Relaxed surfaces of SrCaCo2Si2 (Pmma)

Miller indices refer to the conventional cell with roughly a = 5.5 Å, b = 5.5 Å, c = 8.7 Å. A slab's termination, or an adsorbate's site, needn't be the most stable one. Unless it was free, the lattice is the bulk crystal's, which may come from another functional.

A (001) slab (4 Ca, 8 Co, 8 Si and 4 Sr atoms), relaxed in r2SCAN:
24
Lattice="5.47 0 0 0 5.4781 0 0 0 29.2886" pbc="T T F"
Sr 0 1.37 7.671
Ca 2.735 4.109 8.032
Si 2.735 1.37 9.176
Si 0 4.109 9.193
Co 1.363 0.009 10.348
Co 4.107 0.009 10.348
Co 1.363 2.73 10.348
Co 4.107 2.73 10.348
Si 0 1.37 11.501
Si 2.735 4.109 11.458
Ca 2.735 1.37 12.822
Sr 0 4.109 13.059
Sr 0 1.37 16.229
Ca 2.735 4.109 16.466
Si 2.735 1.37 17.831
Si 0 4.109 17.787
Co 1.363 2.748 18.941
Co 4.107 2.748 18.941
Co 1.363 5.469 18.941
Co 4.107 5.469 18.941
Si 0 1.37 20.095
Si 2.735 4.109 20.112
Ca 2.735 1.37 21.256
Sr 0 4.109 21.618

A (112) slab (8 Ca, 16 Co, 16 Si and 8 Sr atoms), relaxed in r2SCAN with the first 16 atoms held:
48
Lattice="7.7414 0 0 0.0115 11.4986 0 0 0 26.9681" pbc="T T F"
Co 0.964 3.027 11.34
Co 4.828 3.031 11.335
Co 2.89 1.729 12.766
Co 6.767 1.724 12.771
Ca 6.767 4.839 12.985
Sr 2.896 5.021 13.151
Si 2.902 11.089 13.441
Si 6.772 11.07 13.424
Si 0.958 2.578 13.544
Si 4.828 2.559 13.527
Sr 4.834 8.628 13.817
Ca 0.963 8.81 13.983
Co 0.951 0.426 14.197
Co 4.829 0.421 14.202
Co 2.902 10.617 15.633
Co 6.766 10.621 15.628
Si 2.891 5.143 7.742
Si 6.767 5.107 7.732
Sr 4.83 2.637 8.049
Ca 0.961 2.865 8.302
Co 4.831 5.521 8.616
Co 0.956 5.57 8.607
Sr 6.734 7.595 9.599
Ca 2.904 7.383 9.688
Co 2.903 4.387 9.975
Co 6.756 4.375 9.964
Si 2.897 2.213 10.556
Si 6.765 2.202 10.558
Si 0.951 5.183 10.745
Si 4.838 5.207 10.772
Sr 0.987 11.269 10.938
Ca 4.835 11.463 11.14
Ca 2.895 2.185 15.828
Sr 6.743 2.379 16.03
Si 2.892 8.441 16.196
Si 6.779 8.465 16.223
Si 0.965 11.446 16.41
Si 4.833 11.436 16.412
Co 0.973 9.273 17.004
Co 4.827 9.261 16.993
Ca 4.826 6.266 17.28
Sr 0.995 6.053 17.369
Co 2.899 8.127 18.352
Co 6.774 8.078 18.361
Ca 6.769 10.783 18.666
Sr 2.9 11.011 18.919
Si 0.962 8.541 19.236
Si 4.839 8.506 19.226

A (110) slab (6 Ca, 12 Co, 12 Si and 6 Sr atoms), relaxed in r2SCAN:
36
Lattice="7.7414 0 0 0 8.5023 0 0 0 25.0833" pbc="T T F"
Sr 6.777 2.145 7.28
Ca 2.894 2.02 7.49
Si 2.894 7.581 7.534
Si 6.774 7.554 7.546
Co 0.961 8.496 7.87
Co 4.836 8.485 7.884
Sr 4.842 5.856 9.431
Ca 0.962 6.13 9.455
Co 6.761 0.058 9.649
Co 2.905 0.054 9.66
Si 0.959 1.175 9.696
Si 4.837 1.219 9.684
Co 0.965 0.009 11.589
Co 4.827 0.018 11.572
Ca 6.761 2.458 11.605
Sr 2.902 2.708 11.604
Si 2.899 7.36 11.553
Si 6.764 7.394 11.553
Si 0.954 1.142 13.531
Si 4.831 1.108 13.531
Sr 0.952 5.794 13.479
Ca 4.834 6.044 13.479
Co 2.888 8.494 13.494
Co 6.768 8.484 13.512
Si 2.895 7.327 15.387
Si 6.757 7.283 15.4
Co 0.949 8.448 15.423
Co 4.834 8.444 15.434
Ca 2.891 2.373 15.628
Sr 6.753 2.647 15.652
Co 2.893 0.006 17.214
Co 6.759 0.017 17.199
Si 0.959 0.921 17.549
Si 4.821 0.949 17.537
Ca 0.959 6.482 17.593
Sr 4.818 6.357 17.803

A (012) slab (8 Ca, 16 Co, 16 Si and 8 Sr atoms), relaxed in r2SCAN:
48
Lattice="5.4781 0 0 0 13.8553 0 0 0 29.3342" pbc="T T F"
Ca 1.37 11.624 7.957
Si 4.109 7.815 8.965
Si 4.109 11.279 8.958
Co 2.781 9.527 9.13
Co 5.436 9.527 9.13
Sr 4.109 0.547 9.311
Sr 1.37 6.709 9.571
Si 1.37 13.506 10.537
Co 0 11.737 10.681
Co 2.74 11.737 10.681
Si 1.37 9.918 10.76
Ca 1.37 2.568 11.176
Ca 4.109 9.127 11.681
Si 4.109 1.86 12.162
Co 0.002 0.08 12.283
Co 2.737 0.08 12.283
Sr 4.109 5.003 12.411
Si 4.109 12.153 12.409
Sr 1.37 11.275 13.574
Si 1.37 4.085 13.73
Co 0.001 2.308 13.888
Co 2.738 2.308 13.888
Si 1.37 0.531 14.019
Ca 1.37 7.054 14.258
Ca 4.109 13.642 15.076
Si 4.109 6.31 15.315
Co 2.74 4.534 15.446
Co 5.477 4.534 15.446
Si 4.109 2.756 15.605
Sr 4.109 9.421 15.76
Sr 1.37 1.838 16.923
Si 1.37 8.543 16.925
Co 2.741 6.761 17.051
Co 5.476 6.761 17.051
Si 1.37 4.981 17.172
Ca 1.37 11.57 17.654
Ca 4.109 4.273 18.158
Si 4.109 10.779 18.574
Co 0 8.959 18.653
Co 2.739 8.959 18.653
Si 4.109 7.191 18.798
Sr 4.109 0.132 19.763
Sr 1.37 6.294 20.023
Co 0.042 11.169 20.205
Co 2.697 11.169 20.205
Si 1.37 9.417 20.376
Si 1.37 12.881 20.369
Ca 4.109 9.073 21.377

A (103) slab (10 Ca, 20 Co, 20 Si and 10 Sr atoms), relaxed in r2SCAN with the first 30 atoms held:
60
Lattice="5.47 0 0 0 18.5034 0 0 0 30.0342" pbc="T T F"
Co 1.363 15.112 11.98
Co 4.107 15.112 11.98
Ca 2.735 1.382 12.265
Si 2.735 16.846 12.351
Sr 0 7.792 12.734
Si 0 10.933 12.845
Co 1.363 12.679 13.238
Co 4.107 12.679 13.238
Si 0 14.425 13.632
Sr 0 17.566 13.743
Si 2.735 8.512 14.126
Ca 2.735 5.473 14.211
Co 1.363 10.246 14.497
Co 4.107 10.246 14.497
Ca 2.735 15.02 14.783
Si 2.735 11.98 14.868
Sr 0 2.927 15.252
Si 0 6.068 15.362
Co 1.363 7.814 15.756
Co 4.107 7.814 15.756
Si 0 9.559 16.149
Sr 0 12.7 16.26
Si 2.735 3.647 16.643
Ca 2.735 0.607 16.729
Co 1.363 5.381 17.014
Co 4.107 5.381 17.014
Ca 2.735 10.154 17.3
Si 2.735 7.115 17.385
Sr 0 16.565 17.769
Si 0 1.202 17.879
Sr 0 18.057 7.809
Si 2.735 18.262 9.147
Ca 2.735 15.301 9.276
Co 1.396 1.443 9.612
Co 4.073 1.443 9.612
Si 2.735 3.139 9.703
Sr 0 12.664 10.235
Si 0 15.804 10.318
Sr 0 4.036 10.776
Co 1.35 17.543 10.764
Co 4.12 17.543 10.764
Si 0 0.819 11.183
Si 2.735 13.362 11.573
Ca 2.735 10.386 11.79
Co 1.369 2.938 18.282
Co 4.101 2.938 18.282
Si 0 4.687 18.68
Sr 0 7.83 18.776
Si 2.735 17.257 19.078
Co 1.371 0.512 19.497
Co 4.099 0.512 19.497
Ca 2.735 14.139 19.461
Ca 2.735 5.221 19.709
Si 2.735 2.242 19.952
Si 0 14.79 20.332
Co 1.311 16.515 20.566
Co 4.159 16.515 20.566
Si 0 18.21 21.092
Sr 0 2.862 21.27
Ca 2.735 18.358 22.123

A (101) slab (6 Ca, 12 Co, 12 Si and 6 Sr atoms), relaxed in r2SCAN with the first 12 atoms held:
36
Lattice="5.47 0 0 0 10.1143 0 0 0 27.9811" pbc="T T F"
Si 0 5.89 12.305
Ca 2.735 1.381 12.658
Co 1.363 4.18 12.832
Co 4.107 4.18 12.832
Ca 2.735 6.979 13.007
Si 0 2.47 13.36
Si 2.735 4.385 14.594
Sr 0 9.805 14.828
Co 1.363 2.697 15.135
Co 4.107 2.697 15.135
Sr 0 5.702 15.442
Si 2.735 1.008 15.676
Si 0 8.998 7.788
Ca 2.735 4.937 7.968
Ca 2.735 9.951 8.237
Co 1.316 7.371 8.415
Co 4.154 7.371 8.415
Si 0 5.648 8.791
Sr 0 2.731 10.123
Si 2.735 7.46 10.079
Co 1.374 5.707 10.564
Co 4.096 5.707 10.564
Sr 0 8.745 10.895
Si 2.735 3.992 11.055
Si 0 2.888 16.917
Ca 2.735 8.469 17.299
Co 1.348 1.169 17.4
Co 4.122 1.169 17.4
Ca 2.735 3.945 17.64
Si 0 9.514 17.914
Si 2.735 1.305 19.146
Co 1.396 9.733 19.594
Co 4.074 9.733 19.594
Sr 0 6.883 19.849
Sr 0 2.192 20.223
Si 2.735 8.204 20.355

A (201) slab (8 Ca, 16 Co, 16 Si and 8 Sr atoms), relaxed in r2SCAN:
48
Lattice="5.47 0 0 0 17.8652 0 0 0 25.1376" pbc="T T F"
Si 2.735 0.657 7.671
Si 0 9.679 7.734
Sr 0 2.025 7.793
Ca 2.735 10.733 7.974
Co 1.327 8.326 8.829
Co 4.143 8.326 8.829
Sr 0 14.468 8.782
Co 1.377 17.255 8.813
Co 4.093 17.255 8.813
Ca 2.735 5.784 8.991
Si 0 6.764 9.627
Si 2.735 15.73 9.631
Si 0 0.031 10.412
Si 2.735 8.861 10.43
Ca 2.735 1.15 10.69
Sr 0 10.323 10.797
Co 1.363 7.301 11.327
Co 4.107 7.301 11.327
Co 1.35 16.28 11.296
Co 4.12 16.28 11.296
Sr 0 4.273 11.588
Ca 2.735 13.507 11.676
Si 0 14.695 12.135
Si 2.735 5.75 12.183
Si 0 7.903 13.003
Si 2.735 16.848 12.955
Sr 0 0.46 13.549
Ca 2.735 9.091 13.462
Co 1.35 6.318 13.842
Co 4.12 6.318 13.842
Co 1.363 15.297 13.811
Co 4.107 15.297 13.811
Sr 0 12.275 14.341
Ca 2.735 3.584 14.448
Si 0 4.702 14.726
Si 2.735 13.737 14.708
Si 2.735 6.868 15.507
Si 0 15.834 15.511
Ca 2.735 16.814 16.147
Co 1.377 5.343 16.324
Co 4.093 5.343 16.324
Co 1.327 14.272 16.309
Co 4.143 14.272 16.309
Sr 0 8.13 16.355
Ca 2.735 11.866 17.163
Sr 0 2.708 17.345
Si 0 12.919 17.403
Si 2.735 4.076 17.467

A (021) slab (8 Ca, 16 Co, 16 Si and 8 Sr atoms), relaxed in r2SCAN:
48
Lattice="5.4781 0 0 0 17.8627 0 0 0 25.1245" pbc="T T F"
Si 1.37 17.746 7.602
Si 4.109 8.475 7.78
Ca 4.109 16.657 7.772
Sr 1.37 7.204 7.96
Co 0.039 1.156 8.771
Co 2.7 1.156 8.771
Sr 4.109 3.865 8.834
Co 2.768 9.829 8.855
Co 5.449 9.829 8.855
Ca 1.37 12.388 8.934
Si 1.37 2.679 9.641
Si 4.109 11.392 9.618
Si 4.109 0.511 10.339
Si 1.37 9.312 10.469
Sr 1.37 16.962 10.668
Ca 4.109 8.131 10.798
Co 2.745 2.058 11.294
Co 5.472 2.058 11.294
Co 0.007 10.92 11.317
Co 2.732 10.92 11.317
Sr 4.109 13.934 11.511
Ca 1.37 4.838 11.757
Si 1.37 12.512 12.126
Si 4.109 3.597 12.182
Si 1.37 1.428 12.942
Si 4.109 10.376 12.998
Ca 4.109 0.187 13.367
Sr 1.37 8.954 13.613
Co 0.006 2.967 13.83
Co 2.733 2.967 13.83
Co 2.746 11.967 13.807
Co 5.471 11.967 13.807
Ca 1.37 14.757 14.326
Sr 4.109 5.926 14.457
Si 4.109 13.576 14.656
Si 1.37 4.514 14.785
Si 4.109 2.346 15.483
Si 1.37 11.496 15.507
Ca 4.109 10.5 16.19
Sr 1.37 1.16 16.29
Co 0.029 13.059 16.27
Co 2.71 13.059 16.27
Co 2.778 3.869 16.354
Co 5.439 3.869 16.354
Sr 4.109 15.684 17.164
Si 1.37 14.413 17.344
Ca 1.37 6.231 17.352
Si 4.109 5.142 17.522
